Relaxed surfaces of HfC3Ti4GaIn (R3m)

Miller indices refer to the conventional cell with roughly a = 3.1 Å, c = 49.2 Å. A slab's termination, or an adsorbate's site, needn't be the most stable one. Unless it was free, the lattice is the bulk crystal's, which may come from another functional.

A (0001) slab (3 C, 1 Ga, 1 Hf, 1 In and 4 Ti atoms), relaxed in r2SCAN with the first 4 atoms held:
10
Lattice="3.1488 0 0 -1.5744 2.7269 0 0 0 28.9554" pbc="T T F"
Hf 0 0 12.397
C 1.574 0.909 13.818
Ti 0 1.818 14.865
Ga 0 0 17.054
In 0 0 7.495
Ti 1.574 0.909 9.931
C 0 1.818 10.971
Ti 0 1.818 19.205
C 1.574 0.909 20.37
Ti 0 0 21.43

A (0001) slab (3 C, 1 Ga, 1 Hf, 1 In and 4 Ti atoms), relaxed in r2SCAN with the first 3 atoms held:
10
Lattice="3.1488 0 0 -1.5744 2.7269 0 0 0 28.9399" pbc="T T F"
Ti 1.574 0.909 12.432
Ga 0 1.818 14.621
Ti 1.574 0.909 16.787
Ti 0 0 7.525
C 1.574 0.909 8.503
Hf 0 1.818 9.972
C 0 0 11.385
C 0 0 17.912
Ti 0 1.818 19.028
In 1.574 0.909 21.448

A (01-12) slab (12 C, 4 Ga, 4 Hf, 4 In and 16 Ti atoms), relaxed in r2SCAN with the first 17 atoms held:
40
Lattice="3.1488 0 0 0 16.4732 0 0 0 27.4969" pbc="T T F"
C 1.574 0.912 11.66
In 0 11.005 11.866
C 1.574 7.406 12.381
Hf 0 15.872 12.407
Ga 0 4.027 12.921
C 1.574 14.347 13.152
Ti 0 8.402 13.406
Ti 1.574 1.752 13.582
Ti 0 13.222 13.941
Ti 1.574 6.08 14.063
C 0 0.611 14.37
In 1.574 10.704 14.576
C 0 7.105 15.091
Hf 1.574 15.571 15.117
Ga 1.574 3.726 15.631
C 0 14.047 15.862
Ti 1.574 8.101 16.117
Ga 0 4.613 8.001
Ti 1.574 2.383 8.344
C 0 1.176 8.88
Ti 1.574 6.674 8.875
C 0 7.763 9.703
Hf 1.574 16.205 9.731
Ga 1.574 4.316 10.332
C 0 14.667 10.394
Ti 1.574 8.707 10.775
Ti 0 2.075 10.893
Ti 1.574 13.571 11.203
Ti 0 6.362 11.393
Ti 0 1.401 16.315
Ti 1.574 12.898 16.649
Ti 0 5.78 16.695
C 1.574 0.285 17.135
In 0 10.391 17.286
C 1.574 6.748 17.812
Hf 0 15.224 17.791
Ti 0 7.797 18.652
C 1.574 13.748 18.669
Ti 0 12.573 19.227
In 1.574 10.05 19.984
